Relaxed structures: Pna21 ZnSiN2(120) on P63/mmc LiNbO2(0001)

1 cell of ZnSiN2(120) on 8 of LiNbO2(0001), with [001] along [01-10]; the film is strained by −0.1% and −4.9% in the plane and +1.8% along its normal. The learned potential PET-MAD placed the film on the substrate, for up to three pairs of terminations. DFT then relaxed up to 6 Å on each side of the interface, with the rest of the substrate held and the rest of the film rigid, and the same atoms of each slab alone.

The strained slab of Pna21 ZnSiN2(120) alone (56 N, 28 Si and 28 Zn atoms), relaxed in r2SCAN+rVV10:
112
Lattice="-4.3442 -2.5081 0 5.7923 -10.0325 0 0 0 32" pbc="T T F"
N 0.201 -6.635 7.044
N -1.126 -3.798 7.198
N 1.698 -9.274 7.446
Zn -2.639 -4.869 7.485
Zn -4.096 -2.457 7.549
N -2.493 -1.451 7.539
Si -1.099 -7.366 7.644
Si 0.245 -9.95 7.687
N 3.256 -6.51 8.037
Zn 0.155 -4.939 7.992
N 4.427 -9.019 8.17
Zn 1.539 -7.449 8.176
Si -1.348 -2.51 8.231
Si 2.992 -10.015 8.258
N 1.928 -4.13 8.399
N 0.143 -1.624 8.525
N -1.981 -2.949 9.848
N 2.562 -10.152 9.972
Zn 0.907 -11.297 10.127
Si -2.017 -6.318 10.091
N -0.459 -5.596 10.135
Si -3.458 -3.812 10.068
Zn -0.564 -8.787 10.175
N 1.157 -7.787 10.247
N 1.153 -2.819 10.837
Si 2.306 -8.811 11.019
Si 0.826 -6.275 11.016
N 2.27 -5.3 10.953
Zn -0.602 -3.803 11.002
Zn -1.999 -1.333 11.011
N -0.192 -0.432 11.108
N 3.8 -7.941 11.24
N 1.691 -9.305 12.565
N 0.405 -6.469 12.707
Si 0.191 -10.155 12.783
Zn -1.274 -7.605 12.794
Zn -2.705 -5.139 12.78
Si -4.137 -2.648 12.779
N -2.568 -1.894 12.864
N -0.982 -4.1 13
N 4.838 -9.161 13.543
Zn 1.65 -7.659 13.746
N 0.161 -1.606 13.677
Zn 3.075 -10.132 13.763
N 3.474 -6.774 13.835
Si 0.179 -5.116 13.76
Si -1.277 -2.586 13.761
N 1.668 -4.247 13.977
N -0.444 -5.607 15.294
N -1.73 -2.771 15.436
Zn 0.953 -11.473 15.509
Si -0.479 -8.983 15.508
Si -1.944 -6.457 15.512
Zn -3.409 -3.907 15.524
N 1.089 -8.228 15.593
N 2.676 -10.434 15.729
N 2.703 -5.463 16.272
N 3.818 -7.941 16.406
Si 2.381 -8.921 16.491
Zn 0.94 -6.434 16.492
Zn -0.485 -3.961 16.475
Si -1.956 -1.418 16.489
N 1.339 -3.076 16.564
N -0.467 -0.549 16.706
N -2.579 -1.91 18.023
N 1.927 -9.105 18.165
Zn -1.182 -7.776 18.238
Si -2.614 -5.285 18.237
Si -4.079 -2.759 18.241
Zn 0.249 -10.242 18.253
N -1.046 -4.531 18.322
N 0.541 -6.736 18.458
N 0.568 -1.766 19.001
N 1.683 -4.243 19.135
Zn 3.172 -10.296 19.204
Si 1.701 -7.753 19.218
Si 0.246 -5.223 19.22
Zn -1.195 -2.736 19.221
N 4.997 -9.411 19.293
N 3.19 -6.884 19.435
N 1.079 -8.245 20.76
N -0.21 -5.422 20.889
Si 1.037 -11.652 20.98
N 2.606 -10.89 21.041
Si -0.42 -9.106 20.979
Zn -1.893 -6.54 20.983
Zn -3.33 -4.092 20.991
N -1.601 -3.065 21.16
Zn 2.508 -9.095 21.83
N 4.237 -8.104 21.753
Zn 1.065 -6.567 21.869
Si -0.422 -4.053 21.927
Si -1.868 -1.553 21.905
N -0.462 -0.564 21.864
N 2.887 -5.704 22.021
N 1.064 -3.205 22.141
N -1.071 -4.537 23.469
N -2.353 -1.742 23.592
Si -1.124 -7.903 23.733
Si -2.587 -5.387 23.75
Zn 0.375 -10.449 23.825
N 0.456 -7.156 23.84
N 2.047 -9.431 23.95
Zn -3.944 -2.871 23.988
Si 3.472 -10.27 24.344
Si 1.905 -7.81 24.302
N 3.216 -6.886 24.549
Zn 0.435 -5.277 24.453
N 2.105 -4.395 24.457
Zn -0.926 -2.821 24.515
N 0.751 -2.043 24.782
N 4.752 -9.51 24.952
